Relaxed point defects in AgAlO2 (P63/mmc)

Each is one defect in a periodic cell, named by the atoms that it adds and removes. Nearby atoms may have rearranged, and its site needn't be the most stable one. Unless it was free, the lattice is the bulk crystal's, which may come from another functional.

One O vacancy (Ag24Al24O47), relaxed in r2SCAN:
95
Lattice="-8.6396 -4.9881 0 8.6396 -4.9881 0 0 0 12.2603" pbc="T T T"
Al -5.766 -4.984 0.029
Al 0 -4.995 0.029
Al 5.766 -4.984 0.029
O -2.88 -3.325 0.946
O 2.88 -3.325 0.946
O -2.909 -8.295 0.953
O 2.909 -8.295 0.953
O -4.331 -5.813 0.953
O -1.47 -5.804 0.953
O 1.47 -5.804 0.953
O 4.331 -5.813 0.953
O 0 -3.338 0.953
O -1.439 -0.865 0.953
O 1.439 -0.865 0.953
Ag 0 -8.313 2.523
Ag -2.843 -8.311 3.081
Ag 2.843 -8.311 3.081
Ag -1.423 -5.853 3.081
Ag 1.423 -5.853 3.081
Ag -7.22 -5.788 3.081
Ag -4.322 -5.818 3.072
Ag 4.322 -5.818 3.072
Ag 7.22 -5.788 3.081
Ag -2.88 -3.325 3.068
Ag 0 -3.328 3.072
Ag 2.88 -3.325 3.068
O 0 -8.313 5.174
O -7.194 -5.819 5.188
O -4.319 -5.82 5.18
O -1.437 -5.815 5.188
O 1.437 -5.815 5.188
O 4.319 -5.82 5.18
O 7.194 -5.819 5.188
O -5.757 -3.33 5.188
O -2.88 -3.325 5.179
O 0 -3.324 5.18
O 2.88 -3.325 5.179
O 5.757 -3.33 5.188
Al 0 -9.948 6.115
Al -1.415 -7.496 6.115
Al 1.415 -7.496 6.115
Al -5.762 -4.987 6.141
Al -2.876 -4.991 6.131
Al 0 -4.99 6.141
Al 2.876 -4.991 6.131
Al 5.762 -4.987 6.141
Al -4.325 -2.496 6.131
Al -1.439 -2.489 6.131
Al 1.439 -2.489 6.131
Al 4.325 -2.496 6.131
O -2.875 -6.653 7.082
O 2.875 -6.653 7.082
O 0 -6.641 7.108
O -7.192 -4.161 7.108
O -4.314 -4.16 7.09
O -1.44 -4.15 7.09
O 1.44 -4.15 7.09
O 4.314 -4.16 7.09
O 7.192 -4.161 7.108
O -2.886 -1.666 7.09
O 0 -1.657 7.082
O 2.886 -1.666 7.09
Ag -1.431 -9.14 9.236
Ag 1.431 -9.14 9.236
Ag -2.881 -6.65 9.175
Ag 0 -6.661 9.236
Ag 2.881 -6.65 9.175
Ag -5.762 -6.648 9.191
Ag 5.762 -6.648 9.191
Ag -4.324 -4.156 9.191
Ag -1.438 -4.161 9.191
Ag 1.438 -4.161 9.191
Ag 4.324 -4.156 9.191
Ag 0 -1.664 9.175
O -5.775 -6.64 11.3
O -2.905 -6.636 11.289
O 2.905 -6.636 11.289
O 5.775 -6.64 11.3
O -1.438 -4.175 11.3
O 1.438 -4.175 11.3
O -4.337 -4.149 11.3
O 4.337 -4.149 11.3
O 0 -1.692 11.289
O -1.376 -9.108 11.414
O 1.376 -9.108 11.414
O 0 -6.725 11.414
Al -1.525 -7.433 12.253
Al 1.525 -7.433 12.253
Al -2.9 -4.973 12.256
Al 2.9 -4.973 12.256
Al -4.297 -2.484 12.256
Al -1.443 -2.519 12.256
Al 1.443 -2.519 12.256
Al 4.297 -2.484 12.256
Al 0 -0.098 12.253
